Relaxed structures: Fm-3m NbN(100) on Fm-3m TaN(100)

5 cells of NbN(100) on 5 of TaN(100), with [03-1] along [01-3]; the film is strained by −0.4% and −0.4% in the plane and +0.4% along its normal. The learned potential PET-MAD placed the film on the substrate, for up to three pairs of terminations. DFT then relaxed up to 6 Å on each side of the interface, with the rest of the substrate held and the rest of the film rigid, and the same atoms of each slab alone.

The interface (60 N, 30 Nb and 30 Ta atoms), relaxed in r2SCAN+rVV10:
120
Lattice="3.1032 6.2063 0 -6.2063 3.1032 0 0 0 38.4" pbc="T T F"
N -3.381 3.003 6.552
N -0.277 3.003 6.552
N -3.381 6.106 6.552
N -0.277 6.106 6.552
N 2.826 6.106 6.552
Ta -1.831 1.448 6.913
Ta -4.934 4.551 6.913
Ta -1.831 4.551 6.913
Ta 1.272 4.551 6.913
Ta -1.831 7.654 6.913
Ta -3.341 3.025 8.838
Ta -0.238 3.025 8.838
Ta -3.341 6.128 8.838
Ta -0.238 6.128 8.838
Ta 2.865 6.128 8.838
N -1.789 1.476 9.089
N -4.892 4.58 9.089
N -1.789 4.58 9.089
N 1.314 4.58 9.089
N -1.789 7.683 9.089
N -3.404 3.011 11.093
N -0.301 3.011 11.093
N -3.404 6.114 11.093
N -0.301 6.114 11.093
N 2.802 6.114 11.093
Ta -1.844 1.462 11.304
Ta -4.947 4.565 11.304
Ta -1.844 4.565 11.304
Ta 1.259 4.565 11.304
Ta -1.844 7.668 11.304
Ta -0.083 0.048 13.291
Ta -0.082 3.041 13.296
Ta -3.248 3.094 13.336
Ta -3.302 6.088 13.314
Ta -0.048 6.244 13.288
N 1.452 4.653 13.546
N -1.734 7.664 13.543
N -1.616 4.654 13.551
N -1.672 1.562 13.737
N -4.798 4.596 13.839
N -0.159 3.062 15.542
N -3.269 3.042 15.575
N 2.916 6.143 15.551
N -0.152 6.165 15.646
Ta -1.741 4.513 15.748
Ta 1.357 4.584 15.734
N -3.261 6.159 15.669
Ta -1.724 7.807 15.763
Ta -1.664 1.462 15.943
Ta -4.863 4.643 15.979
N 1.394 4.623 17.773
N -1.724 4.726 17.826
N -1.651 7.604 17.835
Ta -3.262 3.077 17.889
Ta -0.261 3.067 17.885
Ta 3.063 6.161 17.886
N -1.704 1.435 18.285
N -4.848 4.664 18.368
Ta -3.203 6.192 18.419
Ta -0.204 6.102 18.482
Nb -2.291 1.956 20.344
Nb -4.204 4.23 20.394
N 0.486 5.901 20.448
N -3.912 6.486 20.367
Nb 0.11 3.731 20.829
Nb 2.682 5.473 20.816
N -0.169 1.527 20.926
N -2.058 3.997 20.936
Nb -1.723 6.192 20.89
N -1.346 8.358 20.9
Nb -3.862 6.508 22.729
Nb 0.523 5.861 22.784
N -2.352 1.801 22.87
N -4.177 4.326 22.938
Nb -0.152 1.623 23.008
Nb -1.47 8.3 23.021
N 0.235 3.74 23.073
Nb -1.944 3.928 23.057
N 2.628 5.633 23.061
N -1.681 6.12 23.088
N -3.971 6.472 25.039
N -0.171 1.353 25.2
Nb -2.177 1.945 25.159
N -4.33 2.277 25.214
Nb 0.015 3.611 25.238
N -2.11 4.175 25.237
Nb -4.279 4.449 25.221
N 0.479 5.875 25.159
Nb -1.739 6.363 25.221
Nb -3.433 8.47 25.237
Nb -0.115 1.547 27.379
N -2.287 1.857 27.379
N 0.196 3.719 27.379
Nb -1.977 4.029 27.379
N -4.149 4.34 27.379
N 2.678 5.581 27.379
Nb 0.506 5.891 27.379
N -1.666 6.202 27.379
Nb -3.839 6.512 27.379
Nb -1.356 8.374 27.379
N -0.112 1.547 29.544
N -1.974 4.029 29.544
N 0.508 5.891 29.544
N -3.836 6.512 29.544
N -1.354 8.373 29.544
Nb -2.283 1.857 29.737
Nb 0.2 3.719 29.737
Nb -4.145 4.34 29.737
Nb 2.682 5.581 29.737
Nb -1.662 6.202 29.737
Nb -0.103 1.546 31.661
Nb -1.965 4.029 31.661
Nb 0.517 5.891 31.661
Nb -3.827 6.511 31.661
Nb -1.344 8.373 31.661
N -2.274 1.858 31.939
N 0.208 3.719 31.939
N -4.136 4.34 31.939
N 2.691 5.581 31.939
N -1.654 6.202 31.939

The slab of Fm-3m TaN(100) alone (30 N and 30 Ta atoms), relaxed in r2SCAN+rVV10:
60
Lattice="3.1032 6.2063 0 -6.2063 3.1032 0 0 0 25.6" pbc="T T F"
N -3.381 3.003 7.03
N -0.277 3.003 7.03
N -3.381 6.106 7.03
N -0.277 6.106 7.03
N 2.826 6.106 7.03
Ta -1.831 1.448 7.391
Ta -4.934 4.551 7.391
Ta -1.831 4.551 7.391
Ta 1.272 4.551 7.391
Ta -1.831 7.654 7.391
Ta -3.341 3.025 9.317
Ta -0.238 3.025 9.317
Ta -3.341 6.128 9.317
Ta -0.238 6.128 9.317
Ta 2.865 6.128 9.317
N -1.789 1.476 9.568
N -4.892 4.58 9.568
N -1.789 4.58 9.568
N 1.314 4.58 9.568
N -1.789 7.683 9.568
N -3.404 3.011 11.572
N -0.301 3.011 11.572
N -3.404 6.114 11.572
N -0.301 6.114 11.572
N 2.802 6.114 11.572
Ta -1.844 1.462 11.783
Ta -4.947 4.565 11.783
Ta -1.844 4.565 11.783
Ta 1.259 4.565 11.783
Ta -1.844 7.668 11.783
Ta -0.024 0.143 13.756
Ta -3.127 3.245 13.755
Ta -0.023 3.246 13.756
Ta -3.126 6.346 13.756
Ta -0.023 6.347 13.756
N -1.59 1.684 14.105
N -4.692 4.787 14.106
N -1.59 4.786 14.105
N 1.516 4.786 14.106
N -1.59 7.89 14.105
N -0.098 0.081 16.042
N -3.202 3.181 16.045
N -0.096 3.18 16.043
N -3.198 6.286 16.043
N -0.099 6.283 16.043
Ta -1.658 1.625 16.305
Ta -4.755 4.728 16.305
Ta -1.656 4.725 16.305
Ta 1.449 4.728 16.305
Ta -1.654 7.833 16.305
Ta -0.089 0.092 18.238
Ta -3.189 3.195 18.239
Ta -0.085 3.193 18.238
Ta -3.189 6.3 18.238
Ta -0.086 6.296 18.238
N -1.637 1.643 18.647
N -4.738 4.746 18.645
N -1.636 4.745 18.645
N 1.467 4.745 18.648
N -1.635 7.85 18.644

The strained slab of Fm-3m NbN(100) alone (30 N and 30 Nb atoms), relaxed in r2SCAN+rVV10:
60
Lattice="3.1032 6.2063 0 -6.2063 3.1032 0 0 0 25.6" pbc="T T F"
N -0.134 1.392 7.128
N -2.022 3.952 7.12
N -3.915 6.393 7.101
N -1.357 8.283 7.148
N 0.458 5.78 7.197
Nb -4.173 4.25 7.421
Nb -2.267 1.763 7.468
Nb 0.1 3.58 7.461
Nb 2.654 5.408 7.461
Nb -1.734 6.144 7.468
Nb -0.241 1.549 9.417
Nb -1.939 3.804 9.409
Nb -3.765 6.474 9.405
Nb -1.508 8.169 9.426
N -4.192 4.226 9.47
Nb 0.5 5.791 9.453
N -2.455 1.713 9.585
N 0.28 3.659 9.569
N 2.617 5.592 9.574
N -1.647 5.958 9.578
N -0.097 1.285 11.638
N -2.054 4.057 11.635
N -4.02 6.373 11.628
N -1.245 8.324 11.646
N 0.471 5.776 11.736
Nb -2.162 1.844 11.799
Nb -0.008 3.488 11.783
Nb -4.165 4.265 11.786
Nb -1.807 6.25 11.786
Nb -3.449 8.407 11.792
Nb -0.158 1.419 13.909
N -2.33 1.729 13.909
N 0.152 3.591 13.909
Nb -2.02 3.902 13.909
N -4.192 4.212 13.909
N 2.635 5.453 13.909
Nb 0.463 5.763 13.909
N -1.71 6.074 13.909
Nb -3.882 6.384 13.909
Nb -1.399 8.246 13.909
N -0.156 1.419 16.074
N -2.018 3.901 16.074
N 0.465 5.763 16.074
N -3.879 6.384 16.074
N -1.397 8.246 16.074
Nb -2.326 1.73 16.267
Nb 0.156 3.592 16.267
Nb -4.188 4.212 16.267
Nb 2.639 5.453 16.267
Nb -1.706 6.074 16.267
Nb -0.146 1.418 18.191
Nb -2.008 3.901 18.191
Nb 0.474 5.763 18.191
Nb -3.87 6.383 18.191
Nb -1.388 8.245 18.191
N -2.317 1.73 18.469
N 0.165 3.592 18.469
N -4.179 4.212 18.469
N 2.648 5.454 18.469
N -1.697 6.074 18.469
